Relaxed crystal structures

AgInTe2 (Cmmm), relaxed in r2SCAN+rVV10:
{"group": "Cmmm", "cell": {"a": 11.295, "b": 11.014, "c": 4.548}, "sites": [["Ag", "4g", 0.1786, 0, 0], ["Te", "4i", 0, 0.1804, 0], ["Te", "4h", 0.3126, 0, 0.5], ["In", "4j", 0, 0.3309, 0.5]]}

AgBiTe2 (P3m1), no spin, relaxed in r2SCAN+rVV10:
{"group": "P3m1", "cell": {"a": 4.489, "c": 7.436}, "sites": [["Bi", "1a", 0, 0, 0], ["Te", "1b", "1/3", "2/3", 0.2213], ["Te", "1c", "2/3", "1/3", 0.7377], ["Ag", "1b", "1/3", "2/3", 0.5917]]}

AgBiTe2 (P63mc), no spin, relaxed in r2SCAN+rVV10:
{"group": "P6_3mc", "cell": {"a": 4.481, "c": 14.91}, "sites": [["Bi", "2b", "1/3", "2/3", 0], ["Te", "2a", 0, 0, 0.1108], ["Ag", "2a", 0, 0, 0.2953], ["Te", "2b", "1/3", "2/3", 0.369]]}

AgBiTe2 (P3m1), relaxed in r2SCAN+rVV10:
{"group": "P3m1", "cell": {"a": 4.489, "c": 7.435}, "sites": [["Bi", "1a", 0, 0, 0], ["Te", "1b", "1/3", "2/3", 0.2213], ["Te", "1c", "2/3", "1/3", 0.7377], ["Ag", "1b", "1/3", "2/3", 0.5917]]}
